Relaxed surfaces of CdHfSc4As6O24 (Imm2)

Miller indices refer to the conventional cell with roughly a = 6.8 Å, b = 6.8 Å, c = 18.6 Å. A slab's termination, or an adsorbate's site, needn't be the most stable one. Unless it was free, the lattice is the bulk crystal's, which may come from another functional.

A (110) slab (18 As, 3 Cd, 3 Hf, 72 O and 12 Sc atoms), relaxed in r2SCAN with the first 48 atoms held:
108
Lattice="9.5815 0 0 -4.7908 9.2143 0 0 0 28.8244" pbc="T T F"
O 1.529 0.356 11.669
O 3.284 2.652 11.691
O 6.25 3.619 11.739
O -1.522 5.803 11.675
O 1.498 6.515 11.699
O 3.337 8.654 11.743
O 5.661 1.13 12.328
O -0.864 1.913 12.333
O 0.884 4.204 12.314
O 3.889 5.04 12.295
O 5.698 7.243 12.291
O -0.893 8.077 12.304
Sc 0 0.032 13.197
As 4.791 0.009 13.197
As 0 3.059 13.197
Sc 4.791 3.051 13.197
Sc 0 6.105 13.197
As 4.791 6.128 13.197
O 3.922 1.13 14.067
O 0.864 1.913 14.061
O -0.883 4.204 14.081
O 5.694 5.04 14.1
O 3.885 7.243 14.104
O 0.894 8.077 14.091
O 8.053 0.356 14.726
O 6.298 2.652 14.704
O 3.333 3.619 14.656
O 1.523 5.803 14.72
O -1.497 6.515 14.695
O -3.336 8.654 14.652
Cd 2.396 1.517 15.593
As 7.187 1.541 15.593
Sc -2.395 4.629 15.593
As 2.396 4.619 15.593
As -2.395 7.642 15.593
Hf 2.396 7.668 15.593
O 6.32 0.356 16.459
O 8.076 2.652 16.481
O 1.459 3.619 16.529
O 3.269 5.803 16.466
O -3.292 6.515 16.49
O -1.454 8.654 16.534
O 0.87 1.13 17.118
O 3.928 1.913 17.124
O 5.675 4.204 17.104
O -0.902 5.04 17.086
O 0.907 7.243 17.082
O 3.898 8.077 17.095
O 0.852 1.28 7.437
O 3.964 1.766 7.445
O 5.377 4.399 7.428
O 4.25 7.858 7.44
O -0.659 4.818 7.457
O 0.596 7.471 7.464
As 0.085 0.004 8.234
As 4.714 3.06 8.239
As -0.007 6.131 8.298
Sc 4.818 0.059 8.526
Sc 0 3.028 8.528
Sc 4.76 6.1 8.54
O 8.621 1.066 9.076
O 5.753 1.996 9.096
O 3.784 4.095 9.273
O 1.012 5.124 9.254
O -1.03 7.14 9.295
O -3.771 8.205 9.314
O 1.46 2.629 9.949
O -1.436 3.611 9.9
O 6.275 5.778 9.94
O 3.305 6.53 9.921
O 1.438 8.669 9.898
O 3.322 0.383 9.965
As 2.399 1.537 10.821
Cd 7.196 1.52 10.752
As -2.396 4.621 10.815
Sc 2.386 4.622 10.782
As 2.392 7.644 10.82
Hf -2.392 7.671 10.784
Sc 4.823 0.015 18.01
As 9.524 0.051 17.979
As 4.831 3.03 17.987
Sc -0.02 3.067 18.027
As 0.016 6.118 17.961
Sc 4.784 6.106 17.991
O 0.976 5.051 18.823
O -0.948 7.222 18.821
O -3.929 8.103 18.842
O 8.624 1.141 18.87
O 5.721 1.911 18.873
O 3.926 4.18 18.854
O 3.345 0.404 19.519
O 1.404 2.559 19.541
O 6.223 5.789 19.545
O 3.394 6.559 19.512
O 1.294 8.466 19.517
O -1.292 3.842 19.554
Sc 2.435 4.593 20.214
Hf -2.417 7.711 20.154
As 2.397 1.523 20.476
As -2.357 4.722 20.517
As 2.365 7.568 20.486
Cd 7.154 1.524 20.57
O 1.712 0.171 21.285
O 3.143 2.764 21.31
O -1.761 6.14 21.326
O 1.751 6.205 21.312
O 6.489 3.544 21.427
O 3.077 8.779 21.393
